Relaxed structures: Sr2MgSO6

In Sr2MgSO6, one Mg atom in 4 was replaced by Li, Cu or Ag. All runs used one cell of 40 atoms, in which the atoms and the lattice relaxed.

Sr2MgSO6 (Fm-3m), relaxed in r2SCAN (VASP):
{"group": "Fm-3m", "cell": {"a": 7.529}, "sites": [["Mg", "4b", 0, 0, 0.5], ["O", "24e", 0, 0, 0.2244], ["S", "4a", 0, 0, 0], ["Sr", "8c", 0.25, 0.25, 0.25]]}

Li substituting for Mg in Sr2MgSO6 (Fm-3m), 1 in 4, relaxed in r2SCAN (VASP):
{"group": "Pm-3m", "cell": {"a": 7.538}, "sites": [["Li", "1b", 0.5, 0.5, 0.5], ["Mg", "3d", 0, 0, 0.5], ["O", "6e", 0, 0, 0.2237], ["O", "6f", 0.2187, 0.5, 0.5], ["O", "12h", 0, 0.2741, 0.5], ["S", "1a", 0, 0, 0], ["S", "3c", 0, 0.5, 0.5], ["Sr", "8g", 0.2527, 0.2527, 0.2527]]}

Li substituting for Mg in Sr2MgSO6 (Fm-3m), 1 in 4, relaxed in PBEsol (VASP):
{"group": "Pm-3m", "cell": {"a": 7.519}, "sites": [["Li", "1b", 0.5, 0.5, 0.5], ["Mg", "3d", 0, 0, 0.5], ["O", "6e", 0, 0, 0.2242], ["O", "6f", 0.2197, 0.5, 0.5], ["O", "12h", 0, 0.2737, 0.5], ["S", "1a", 0, 0, 0], ["S", "3c", 0, 0.5, 0.5], ["Sr", "8g", 0.2528, 0.2528, 0.2528]]}

Cu substituting for Mg in Sr2MgSO6 (Fm-3m), 1 in 4, spin-polarized, relaxed in r2SCAN (VASP):
{"group": "Pm-3m", "cell": {"a": 7.541}, "sites": [["Cu", "1b", 0.5, 0.5, 0.5], ["Mg", "3d", 0, 0, 0.5], ["O", "6e", 0, 0, 0.2241], ["O", "6f", 0.2229, 0.5, 0.5], ["O", "12h", 0, 0.2752, 0.5], ["S", "1a", 0, 0, 0], ["S", "3c", 0, 0.5, 0.5], ["Sr", "8g", 0.2513, 0.2513, 0.2513]]}

Cu substituting for Mg in Sr2MgSO6 (Fm-3m), 1 in 4, spin-polarized, relaxed in PBEsol (VASP):
{"group": "Pm-3m", "cell": {"a": 7.525}, "sites": [["Cu", "1b", 0.5, 0.5, 0.5], ["Mg", "3d", 0, 0, 0.5], ["O", "6e", 0, 0, 0.2244], ["O", "6f", 0.2228, 0.5, 0.5], ["O", "12h", 0, 0.2744, 0.5], ["S", "1a", 0, 0, 0], ["S", "3c", 0, 0.5, 0.5], ["Sr", "8g", 0.2518, 0.2518, 0.2518]]}

Ag substituting for Mg in Sr2MgSO6 (Fm-3m), 1 in 4, spin-polarized, relaxed in r2SCAN (VASP):
{"group": "Pm-3m", "cell": {"a": 7.625}, "sites": [["Ag", "1b", 0.5, 0.5, 0.5], ["Mg", "3d", 0, 0, 0.5], ["O", "6e", 0, 0, 0.2222], ["O", "6f", 0.2106, 0.5, 0.5], ["O", "12h", 0, 0.2732, 0.5], ["S", "1a", 0, 0, 0], ["S", "3c", 0, 0.5, 0.5], ["Sr", "8g", 0.25, 0.25, 0.25]]}

Ag substituting for Mg in Sr2MgSO6 (Fm-3m), 1 in 4, spin-polarized, relaxed in PBEsol (VASP):
{"group": "Pm-3m", "cell": {"a": 7.604}, "sites": [["Ag", "1b", 0.5, 0.5, 0.5], ["Mg", "3d", 0, 0, 0.5], ["O", "6e", 0, 0, 0.2226], ["O", "6f", 0.2119, 0.5, 0.5], ["O", "12h", 0, 0.2727, 0.5], ["S", "1a", 0, 0, 0], ["S", "3c", 0, 0.5, 0.5], ["Sr", "8g", 0.2504, 0.2504, 0.2504]]}
